Relaxed structures: Fm-3m Ir(111) on F-43m BeS(111)A

7 cells of Ir(111) on 4 of BeS(111)A, with [12-3] along [10-1]; the film is strained by −4.0% and −4.0% in the plane and +2.1% along its normal. The learned potential PET-MAD placed the film on the substrate, for up to three pairs of terminations. DFT then relaxed up to 6 Å on each side of the interface, with the rest of the substrate held and the rest of the film rigid, and the same atoms of each slab alone.

The interface (32 Be, 42 Ir and 32 S atoms), relaxed in r2SCAN+rVV10:
106
Lattice="6.8798 0 0 3.4399 5.9581 0 0 0 48" pbc="T T F"
S 1.736 1 6.568
S 5.148 0.998 6.567
S 3.438 3.955 6.567
Be 3.443 1.986 7.347
Be 6.881 1.561 7.41
Be 4.793 5.174 7.408
Be 8.964 5.174 7.412
S 6.879 2.005 9.43
S 5.176 4.955 9.429
S 8.582 4.955 9.433
S 3.44 1.985 9.456
Be 3.438 0.021 10.139
Be 1.738 2.967 10.14
Be 5.141 2.969 10.139
Be 3.44 5.957 10.147
S 0 0 12.237
S 3.44 0 12.237
S 1.72 2.979 12.237
S 5.16 2.979 12.237
Be 1.72 0.993 12.939
Be 5.16 0.993 12.939
Be 3.44 3.972 12.939
Be 6.88 3.972 12.939
S 1.72 0.993 15.045
S 5.16 0.993 15.045
S 3.44 3.972 15.045
S 6.88 3.972 15.045
Be 3.44 1.986 15.747
Be 6.88 1.986 15.747
Be 5.16 4.965 15.747
Be 8.6 4.965 15.747
S 3.44 1.986 17.854
S 6.88 1.986 17.854
S 5.16 4.965 17.854
S 8.6 4.965 17.854
Be 0 0 18.556
Be 3.44 0 18.556
Be 1.72 2.979 18.556
Be 5.16 2.979 18.556
S 0 0 20.663
S 3.44 0 20.663
S 1.72 2.979 20.663
S 5.16 2.979 20.663
Be 1.72 0.993 21.365
Be 5.16 0.993 21.365
Be 3.44 3.972 21.365
Be 6.88 3.972 21.365
S 6.884 3.954 23.429
S 1.722 1.012 23.483
S 5.153 0.998 23.483
S 3.442 3.961 23.473
Be 5.189 4.963 24.107
Be 8.578 4.956 24.122
Be 3.45 1.981 24.244
Be 6.864 1.996 24.191
S 8.542 4.95 26.212
S 5.244 4.961 26.156
S 6.833 2.008 26.35
S 3.466 1.97 26.415
Be 3.469 5.907 26.587
Be 1.726 2.961 26.695
Be 5.106 3.114 27.24
Be 6.856 5.909 27.274
S 3.611 5.343 28.526
Ir 4.88 3.737 29.48
Ir 6.849 5.606 29.548
Ir 7.203 3.066 30.236
Ir 9.21 4.653 30.178
Ir 0.972 0.454 30.276
Ir 5.296 1.321 30.257
Ir 2.889 2.111 30.27
Ir 6.801 1.575 32.439
Ir 8.764 3.287 32.442
Ir 8.264 5.83 32.449
Ir 2.387 0.713 32.493
Ir 4.349 2.427 32.484
Ir 6.312 4.132 32.52
Ir 3.869 4.971 32.489
Ir 6.316 0.158 34.732
Ir 1.399 1.853 34.737
Ir 5.821 2.707 34.738
Ir 3.365 3.555 34.709
Ir 7.793 4.409 34.737
Ir 5.337 5.261 34.709
Ir 3.862 1.002 34.752
Ir 0.908 0.439 36.994
Ir 5.331 1.29 36.994
Ir 2.874 2.141 36.994
Ir 7.296 2.992 36.994
Ir 4.839 3.843 36.994
Ir 9.262 4.695 36.994
Ir 6.805 5.546 36.994
Ir 2.385 0.724 39.237
Ir 6.808 1.575 39.237
Ir 4.351 2.426 39.237
Ir 1.893 3.277 39.237
Ir 6.316 4.128 39.237
Ir 3.859 4.98 39.237
Ir 8.282 5.831 39.237
Ir 6.315 0.156 41.46
Ir 3.857 1.008 41.46
Ir 1.401 1.859 41.46
Ir 5.823 2.71 41.46
Ir 3.366 3.561 41.46
Ir 7.789 4.412 41.46
Ir 5.332 5.263 41.46

The slab of F-43m BeS(111)A alone (32 Be and 32 S atoms), relaxed in r2SCAN+rVV10:
64
Lattice="6.8798 0 0 3.4399 5.9581 0 0 0 35.84" pbc="T T F"
S 1.736 1 6.849
S 5.148 0.998 6.848
S 3.438 3.955 6.847
Be 3.443 1.986 7.628
Be 6.881 1.561 7.691
Be 4.793 5.174 7.689
Be 8.964 5.174 7.693
S 3.44 1.985 9.736
S 6.879 2.005 9.71
S 5.176 4.955 9.71
S 8.582 4.955 9.714
Be 3.438 0.021 10.42
Be 1.738 2.967 10.42
Be 5.141 2.969 10.419
Be 3.44 5.957 10.427
S 0 0 12.517
S 3.44 0 12.517
S 1.72 2.979 12.517
S 5.16 2.979 12.517
Be 1.72 0.993 13.219
Be 5.16 0.993 13.219
Be 3.44 3.972 13.219
Be 6.88 3.972 13.219
S 1.72 0.993 15.326
S 5.16 0.993 15.326
S 3.44 3.972 15.326
S 6.88 3.972 15.326
Be 3.44 1.986 16.028
Be 6.88 1.986 16.028
Be 5.16 4.965 16.028
Be 8.6 4.965 16.028
S 3.44 1.986 18.135
S 6.88 1.986 18.135
S 5.16 4.965 18.135
S 8.6 4.965 18.135
Be 0 0 18.837
Be 3.44 0 18.837
Be 1.72 2.979 18.837
Be 5.16 2.979 18.837
S 0 0 20.943
S 3.44 0 20.943
S 1.72 2.979 20.943
S 5.16 2.979 20.943
Be 1.72 0.993 21.645
Be 5.16 0.993 21.645
Be 3.44 3.972 21.645
Be 6.88 3.972 21.645
S 1.72 0.994 23.727
S 3.395 3.973 23.746
S 6.924 3.973 23.746
S 5.159 0.986 23.783
Be 5.159 4.936 24.305
Be 3.434 1.985 24.438
Be 6.885 1.985 24.438
Be 8.599 5 24.631
S 5.159 4.888 26.324
S 3.407 1.976 26.574
S 6.911 1.976 26.574
Be 5.159 2.954 26.761
S 8.599 5.066 26.883
Be 8.599 3.063 27.01
Be 0.399 0.029 27.509
Be 3.038 0.03 27.509
S 1.718 0.344 28.998

The strained slab of Fm-3m Ir(111) alone (42 Ir atoms), relaxed in r2SCAN+rVV10:
42
Lattice="6.8798 0 0 3.4399 5.9581 0 0 0 25.6" pbc="T T F"
Ir 0.909 0.431 7.184
Ir 5.332 1.282 7.185
Ir 2.874 2.134 7.184
Ir 7.297 2.985 7.184
Ir 4.84 3.836 7.185
Ir 9.263 4.687 7.184
Ir 6.806 5.538 7.185
Ir 2.384 0.715 9.412
Ir 6.807 1.566 9.413
Ir 4.35 2.417 9.412
Ir 1.893 3.268 9.413
Ir 6.315 4.119 9.412
Ir 3.858 4.97 9.413
Ir 8.281 5.821 9.413
Ir 6.308 0.147 11.669
Ir 3.851 0.999 11.669
Ir 1.394 1.85 11.669
Ir 5.817 2.701 11.669
Ir 3.36 3.552 11.669
Ir 7.783 4.403 11.669
Ir 5.326 5.254 11.669
Ir 0.907 0.433 13.934
Ir 5.33 1.284 13.934
Ir 2.873 2.136 13.934
Ir 7.295 2.987 13.934
Ir 4.838 3.838 13.934
Ir 9.261 4.689 13.934
Ir 6.804 5.54 13.934
Ir 2.384 0.718 16.176
Ir 6.806 1.569 16.176
Ir 4.349 2.421 16.176
Ir 1.892 3.272 16.176
Ir 6.315 4.123 16.176
Ir 3.858 4.974 16.176
Ir 8.281 5.825 16.176
Ir 6.313 0.151 18.399
Ir 3.856 1.002 18.399
Ir 1.399 1.853 18.399
Ir 5.822 2.704 18.399
Ir 3.365 3.555 18.399
Ir 7.787 4.407 18.399
Ir 5.33 5.258 18.399

The interface (32 Be, 42 Ir and 32 S atoms), relaxed in r2SCAN+rVV10:
106
Lattice="6.8798 0 0 3.4399 5.9581 0 0 0 48" pbc="T T F"
Be 1.72 2.975 6.855
S 1.721 1.044 7.322
S 5.16 0.992 7.293
S 3.393 3.945 7.315
S 6.924 3.944 7.315
Be 5.157 4.962 8.004
Be 3.545 1.925 8.12
Be 6.775 1.925 8.12
Be 8.598 5.085 8.118
S 5.161 4.962 10.114
S 3.441 1.986 10.2
S 6.879 1.985 10.2
S 8.601 4.966 10.199
Be 3.444 0.003 10.874
Be 6.877 0.002 10.875
Be 1.72 2.979 10.882
Be 5.16 2.973 10.875
S 0 0 12.97
S 3.44 0 12.97
S 1.72 2.979 12.97
S 5.16 2.979 12.97
Be 1.72 0.993 13.672
Be 5.16 0.993 13.672
Be 3.44 3.972 13.672
Be 6.88 3.972 13.672
S 1.72 0.993 15.779
S 5.16 0.993 15.779
S 3.44 3.972 15.779
S 6.88 3.972 15.779
Be 3.44 1.986 16.481
Be 6.88 1.986 16.481
Be 5.16 4.965 16.481
Be 8.6 4.965 16.481
S 3.44 1.986 18.588
S 6.88 1.986 18.588
S 5.16 4.965 18.588
S 8.6 4.965 18.588
Be 0 0 19.29
Be 3.44 0 19.29
Be 1.72 2.979 19.29
Be 5.16 2.979 19.29
S 0 0 21.396
S 3.44 0 21.396
S 1.72 2.979 21.396
S 5.16 2.979 21.396
Be 1.72 0.993 22.099
Be 5.16 0.993 22.099
Be 3.44 3.972 22.099
Be 6.88 3.972 22.099
S 1.727 0.967 24.189
S 5.182 1.012 24.189
S 3.416 3.982 24.189
S 6.881 3.972 24.257
Be 3.442 1.987 24.837
Be 6.923 1.948 24.913
Be 5.108 4.95 24.911
Be 8.614 5.021 24.911
S 3.444 1.99 26.876
S 6.912 2.002 27.055
S 5.16 4.942 27.053
S 8.584 4.989 27.053
Be 3.424 0.014 27.608
Be 1.744 2.999 27.61
Be 5.166 2.96 27.608
Ir 7.414 1.422 29.322
Ir 4.42 4.781 29.323
Ir 8.827 5.694 29.328
Ir 2.938 0.536 29.932
Ir 4.952 2.263 29.934
Ir 2.452 3.14 29.935
Ir 6.888 3.966 30.028
Ir 3.455 5.95 31.578
Ir 4.457 0.838 32.132
Ir 1.963 1.677 32.139
Ir 3.934 3.421 32.143
Ir 6.402 2.525 32.175
Ir 8.38 4.258 32.173
Ir 5.892 5.106 32.179
Ir 1.474 0.278 34.398
Ir 5.914 1.121 34.403
Ir 3.451 1.981 34.356
Ir 7.869 2.825 34.393
Ir 5.411 3.69 34.397
Ir 2.965 4.545 34.403
Ir 7.394 5.388 34.393
Ir 2.961 0.564 36.655
Ir 7.383 1.415 36.655
Ir 4.926 2.266 36.655
Ir 2.469 3.117 36.655
Ir 6.892 3.969 36.655
Ir 4.435 4.82 36.655
Ir 8.858 5.671 36.655
Ir 4.438 0.849 38.897
Ir 1.98 1.7 38.897
Ir 6.403 2.551 38.897
Ir 3.946 3.402 38.897
Ir 8.369 4.254 38.897
Ir 5.912 5.105 38.897
Ir 3.455 5.956 38.897
Ir 1.487 0.282 41.12
Ir 5.91 1.133 41.12
Ir 3.453 1.984 41.12
Ir 7.876 2.835 41.12
Ir 5.419 3.686 41.12
Ir 2.962 4.537 41.12
Ir 7.384 5.388 41.12

The slab of F-43m BeS(111)A alone (32 Be and 32 S atoms), relaxed in r2SCAN+rVV10:
64
Lattice="6.8798 0 0 3.4399 5.9581 0 0 0 33.6" pbc="T T F"
Be 1.72 2.975 6.673
S 1.721 1.044 7.14
S 5.16 0.992 7.112
S 3.393 3.945 7.134
S 6.924 3.944 7.133
Be 5.157 4.962 7.822
Be 3.545 1.925 7.938
Be 6.775 1.925 7.939
Be 8.598 5.085 7.936
S 5.161 4.962 9.932
S 3.441 1.986 10.018
S 6.879 1.985 10.019
S 8.601 4.966 10.018
Be 3.444 0.003 10.693
Be 6.877 0.002 10.693
Be 1.72 2.979 10.7
Be 5.16 2.973 10.694
S 0 0 12.789
S 3.44 0 12.789
S 1.72 2.979 12.789
S 5.16 2.979 12.789
Be 1.72 0.993 13.491
Be 5.16 0.993 13.491
Be 3.44 3.972 13.491
Be 6.88 3.972 13.491
S 1.72 0.993 15.597
S 5.16 0.993 15.597
S 3.44 3.972 15.597
S 6.88 3.972 15.597
Be 3.44 1.986 16.3
Be 6.88 1.986 16.3
Be 5.16 4.965 16.3
Be 8.6 4.965 16.3
S 3.44 1.986 18.406
S 6.88 1.986 18.406
S 5.16 4.965 18.406
S 8.6 4.965 18.406
Be 0 0 19.108
Be 3.44 0 19.108
Be 1.72 2.979 19.108
Be 5.16 2.979 19.108
S 0 0 21.215
S 3.44 0 21.215
S 1.72 2.979 21.215
S 5.16 2.979 21.215
Be 1.72 0.993 21.917
Be 5.16 0.993 21.917
Be 3.44 3.972 21.917
Be 6.88 3.972 21.917
S 1.716 0.994 24.02
S 5.164 0.994 24.02
S 3.44 3.979 24.02
S 6.88 3.975 24.014
Be 3.44 1.989 24.667
Be 6.88 1.984 24.756
Be 5.156 4.97 24.756
Be 8.604 4.97 24.756
S 3.44 1.991 26.846
S 6.88 1.918 26.866
S 5.097 5.007 26.866
S 8.664 5.007 26.866
Be 5.255 3.039 26.966
Be 8.505 3.039 26.966
Be 6.88 5.853 26.966
